Relaxed surfaces of InSbO4 (P21212)

Miller indices refer to the conventional cell with roughly a = 5.3 Å, b = 4.8 Å, c = 5.8 Å. A slab's termination, or an adsorbate's site, needn't be the most stable one. Unless it was free, the lattice is the bulk crystal's, which may come from another functional.

A (011) slab (6 In, 24 O and 6 Sb atoms), relaxed in r2SCAN+rVV10:
36
Lattice="5.2389 0 0 0 7.5778 0 0 0 24.467" pbc="T T F"
O 3.708 0.386 7.331
O 1.66 4.318 7.407
O 0.893 1.29 8.043
In 0.068 3.231 8.059
O 4.306 5.327 8.143
Sb 5.131 7.147 8.255
O 3.48 2.975 8.946
Sb 2.587 4.751 9.045
O 1.65 6.556 8.997
In 2.645 1.059 9.147
O 4.344 0.057 9.933
O 0.957 3.859 9.969
O 3.538 5.014 10.809
O 1.768 1.335 11.099
Sb 5.238 4.192 11.678
O 0.843 5.977 11.684
In 0.033 0.346 11.765
O 4.3 2.445 11.773
O 1.681 3.633 12.694
In 2.652 5.732 12.702
O 3.462 0.101 12.783
Sb 2.619 1.886 12.789
O 4.387 4.743 13.368
O 0.919 1.064 13.658
O 3.576 2.219 14.498
O 1.725 6.021 14.534
In 0.025 5.019 15.32
Sb 5.206 1.327 15.422
O 0.86 3.103 15.521
O 4.27 7.1 15.47
Sb 2.512 6.508 16.212
O 1.687 0.751 16.324
In 2.687 2.846 16.408
O 3.513 4.788 16.424
O 4.28 1.76 17.06
O 1.089 5.692 17.136

A (102) slab (8 In, 32 O and 8 Sb atoms), relaxed in r2SCAN+rVV10:
48
Lattice="4.7679 0 0 0 12.0198 0 0 0 25.6166" pbc="T T F"
O 1.636 8.484 7.908
O 0.658 5.299 7.969
O 1.568 11.736 7.991
O 1.211 2.618 8.256
In 0.317 7.211 8.72
Sb 2.296 1.144 8.966
In 2.377 9.963 9.05
Sb 0.166 3.982 9.229
O 3.566 11.763 9.622
O 3.587 2.598 9.687
O 3.641 5.542 9.778
O 3.873 8.535 9.919
O 1.417 1.214 10.675
O 1.276 7.154 10.724
O 1.326 4.201 10.78
O 1.167 10.036 10.834
In 0.047 11.735 11.295
Sb 2.537 5.77 11.382
Sb 0.091 8.585 11.641
In 2.524 2.509 11.862
O 3.57 4.264 12.167
O 3.681 7.13 12.353
O 3.687 10.119 12.363
O 3.888 1.097 12.557
O 1.504 5.754 13.059
O 1.303 8.751 13.254
O 1.297 11.74 13.263
O 1.186 2.586 13.449
In 0.14 4.342 13.754
Sb 2.475 10.285 13.975
Sb 0.153 1.08 14.234
In 2.431 7.135 14.322
O 3.71 2.649 14.837
O 3.551 8.834 14.783
O 3.801 5.636 14.941
O 3.66 11.716 14.892
O 1.489 10.335 15.697
O 1.257 1.308 15.838
O 1.203 4.253 15.93
O 1.182 7.107 15.994
Sb 2.55 2.868 16.387
In 4.761 8.907 16.566
Sb 4.68 5.706 16.65
In 2.701 11.659 16.896
O 3.595 4.232 17.36
O 3.042 1.551 17.647
O 3.952 7.134 17.626
O 4.02 10.386 17.708

A (100) slab (4 In, 16 O and 4 Sb atoms), relaxed in r2SCAN+rVV10:
24
Lattice="4.7679 0 0 0 5.8899 0 0 0 24.0842" pbc="T T F"
O 3.722 1.253 7.24
O 3.207 4.005 7.314
In 4.547 5.466 8.101
Sb 2.615 2.461 8.245
O 1.468 0.891 8.8
O 1.078 3.657 9.025
O 3.576 2.198 9.951
O 3.745 4.983 9.972
In 2.307 0.429 10.714
Sb 0.044 3.522 10.769
O 1.24 2.192 11.639
O 1.058 4.95 11.645
O 3.442 0.94 12.439
O 3.624 3.697 12.445
Sb 2.428 2.367 13.315
In 4.691 5.46 13.371
O 1.361 0.907 14.112
O 1.192 3.692 14.134
O 3.462 2.233 15.059
O 3.852 4.999 15.284
Sb 0.231 3.429 15.84
In 2.163 0.424 15.983
O 0.823 1.885 16.77
O 1.338 4.637 16.845

A (011) slab (10 In, 40 O and 10 Sb atoms), relaxed in r2SCAN+rVV10 with the first 24 atoms held:
60
Lattice="5.2389 0 0 0 7.5778 0 0 0 31.8787" pbc="T T F"
O 3.499 0.088 12.721
O 1.677 3.65 12.725
Sb 2.619 1.877 12.826
In 2.619 5.757 12.901
O 4.36 4.677 13.369
O 0.943 0.931 13.591
O 3.562 2.147 14.582
O 1.74 5.979 14.804
Sb 0 1.201 15.347
In 0 4.898 15.272
O 4.296 7.006 15.448
O 0.879 2.99 15.452
O 1.677 0.65 16.431
O 3.499 4.666 16.427
Sb 2.619 6.455 16.532
In 2.619 2.757 16.606
O 4.36 1.677 17.074
O 0.943 5.509 17.297
O 3.562 6.725 18.288
O 1.74 2.979 18.51
In 0 1.898 18.978
Sb 0 5.779 19.052
O 4.296 4.006 19.153
O 0.879 7.568 19.158
O 3.714 0.415 7.305
O 1.686 4.364 7.441
O 0.903 1.328 8.029
In 0.082 3.278 8.067
O 4.318 5.356 8.15
Sb 5.145 7.177 8.218
O 3.5 3.01 8.972
O 1.647 6.597 9.027
In 2.651 1.096 9.143
Sb 2.606 4.792 9.089
O 4.344 0.07 9.89
O 0.961 3.895 9.982
O 3.535 5.05 10.856
O 1.783 1.379 11.098
In 0.049 0.343 11.688
Sb 5.23 4.201 11.679
O 4.311 2.441 11.809
O 0.861 5.975 11.784
O 3.481 1.68 20.095
O 1.691 5.215 20.07
Sb 2.61 3.455 20.2
In 2.669 7.313 20.191
O 4.402 6.276 20.78
O 0.915 2.605 21.023
O 3.58 3.761 21.896
O 1.724 0.008 21.989
In 0.032 6.56 22.735
Sb 5.226 2.864 22.79
O 4.267 1.059 22.852
O 0.881 4.646 22.906
Sb 2.525 0.479 23.66
O 1.698 2.3 23.729
In 2.702 4.378 23.811
O 3.522 6.328 23.849
O 4.305 3.292 24.438
O 1.094 7.241 24.574
